Relaxed structures from a DFT study of As on Si's site next to interstitial O in SiC (P63mc); 4H polytype, on the quasi-cubic site of Si

They can include metastable forms, forms that only their symmetry keeps from distorting, and reference structures, such as a clean host or a free molecule. Many lattices were held, and may come from another functional. Learned potentials proposed many of the starting structures, and made any amorphous part.

A supercell with the defect (1 As, 80 C, 1 O and 79 Si atoms, net moment 1 μB), relaxed in HSE06:
161
Lattice="-6.1558 10.6622 0 7.6948 -2.6655 -10.0772 -12.3116 -5.3311 0" pbc="T T T"
Si 0.003 -5.319 -10.074
Si -6.165 -0.007 -10.064
Si -3.075 -0.01 -10.06
Si 0.006 -0.001 -10.069
Si -7.706 2.667 -10.071
Si -4.623 2.667 -10.055
Si -1.529 2.666 -10.06
Si 1.551 2.667 -10.066
Si -3.073 5.336 -10.065
Si 0.009 5.339 -10.068
C -2.967 -5.271 -8.373
C -10.778 2.619 -8.251
C -6.199 -5.317 -8.249
C -7.693 -2.666 -8.189
C -4.617 -2.68 -8.183
C -1.53 -2.66 -8.188
C 1.542 -2.666 -8.188
C 4.62 -2.664 -8.19
C -9.233 0.004 -8.186
C -6.157 -0.001 -8.179
C -3.083 -0.006 -8.177
C 0.001 0.001 -8.182
C 3.072 -0.002 -8.195
C -7.707 2.671 -8.179
C -4.622 2.667 -8.175
C -1.54 2.663 -8.176
C 1.544 2.667 -8.18
C -6.144 5.336 -8.185
C -3.074 5.334 -8.18
C -0.002 5.335 -8.183
Si -4.569 -6.199 -8.076
Si -6.162 -3.572 -7.589
Si -3.062 -3.582 -7.581
Si 0 -3.555 -7.557
Si -7.699 -0.889 -7.569
Si -4.624 -0.9 -7.558
Si -1.539 -0.892 -7.56
Si 1.537 -0.891 -7.567
Si 4.616 -0.882 -7.596
Si -9.256 1.786 -7.561
Si -6.167 1.778 -7.554
Si -3.084 1.773 -7.554
Si 0.001 1.778 -7.558
Si 3.083 1.772 -7.567
Si -4.617 4.447 -7.556
Si -1.538 4.443 -7.56
Si -7.709 4.467 -7.577
Si 1.539 4.45 -7.562
Si -3.077 7.111 -7.561
Si 0.013 7.112 -7.569
O -10.322 4.719 -6.513
C -7.74 -6.239 -5.673
C -9.237 -3.558 -5.668
C -3.076 -3.574 -5.654
C -6.156 -3.542 -5.671
C -10.777 -0.888 -5.667
C -7.702 -0.889 -5.667
C -4.629 -0.899 -5.662
C -1.548 -0.896 -5.665
C 1.528 -0.893 -5.669
C -12.319 1.771 -5.661
C -9.253 1.79 -5.658
C -6.171 1.776 -5.659
C -3.09 1.771 -5.663
C -0.006 1.774 -5.666
C -4.624 4.442 -5.659
C -1.547 4.438 -5.665
C -7.709 4.454 -5.651
C -6.156 7.108 -5.66
C -3.083 7.107 -5.664
C -10.779 4.4 -5.253
Si -7.716 -2.653 -5.042
Si -4.592 -2.665 -5.032
Si -1.538 -2.67 -5.036
Si -9.241 0.006 -5.048
Si -6.163 0 -5.04
Si -3.087 -0.006 -5.047
Si -0.012 -0.003 -5.048
Si 3.041 0.007 -5.041
Si -7.706 2.676 -5.036
Si -4.627 2.664 -5.041
Si -1.548 2.661 -5.048
Si 1.532 2.668 -5.049
Si -6.159 5.333 -5.033
Si -3.083 5.328 -5.042
Si -0.008 5.322 -5.047
Si -4.62 7.994 -5.04
Si -1.548 7.968 -5.029
As -6.225 -5.318 -4.937
Si -10.793 2.574 -4.932
Si -9.189 5.354 -4.915
C -9.23 -5.334 -3.159
C -10.768 -2.663 -3.165
C -7.686 -2.672 -3.161
C -12.311 0.003 -3.161
C -9.233 0.009 -3.162
C -6.159 -0.003 -3.151
C -3.086 -0.007 -3.162
C -0.003 -0.003 -3.165
C -4.624 2.663 -3.154
C -1.546 2.662 -3.165
C -3.076 5.332 -3.155
C -4.612 7.996 -3.154
C -4.614 -2.673 -3.144
C -10.776 2.638 -3.071
C -13.851 2.664 -3.141
C -7.698 2.671 -3.143
C -6.149 5.335 -3.14
C -7.69 7.996 -3.145
C -12.337 5.338 -3.034
C -9.189 5.353 -3.047
Si -10.775 -4.447 -2.542
Si -7.733 -4.422 -2.47
Si -12.318 -1.774 -2.546
Si -9.218 -1.764 -2.549
Si -6.152 -1.776 -2.516
Si -3.07 -1.776 -2.515
Si -13.849 0.88 -2.515
Si -10.772 0.863 -2.485
Si -7.694 0.892 -2.518
Si -4.618 0.888 -2.523
Si -1.547 0.883 -2.54
Si -12.319 3.521 -2.465
Si -15.393 3.553 -2.513
Si -9.223 3.554 -2.479
Si -6.154 3.558 -2.514
Si -3.084 3.555 -2.531
Si -10.743 6.235 -2.468
Si -7.663 6.235 -2.468
Si -4.61 6.22 -2.516
Si -6.151 8.883 -2.527
C -10.759 -4.45 -0.666
C -12.31 -1.765 -0.668
C -9.193 -1.756 -0.686
C -1.555 0.877 -0.659
C -6.146 -1.778 -0.622
C -13.845 0.887 -0.621
C -10.769 0.876 -0.601
C -7.69 0.894 -0.623
C -4.616 0.888 -0.627
C -15.386 3.556 -0.62
C -12.313 3.552 -0.591
C -9.231 3.551 -0.594
C -6.154 3.558 -0.619
C -3.082 3.558 -0.647
C -13.858 6.227 -0.596
C -10.773 6.221 -0.591
C -7.677 6.227 -0.587
C -4.61 6.221 -0.621
C -9.229 8.881 -0.621
C -6.148 8.877 -0.645
Si -10.739 -2.648 -0.113
Si -1.532 2.655 -0.052
Si -12.31 -0.013 -0.002
Si -9.223 -0.005 0
Si -6.153 0.001 -0.002
Si -3.076 -0.002 -0.011
Si -0.003 0.004 -0.048
Si -4.614 2.667 -0.01
Si -3.077 5.327 -0.006
Si -4.617 7.998 -0.001
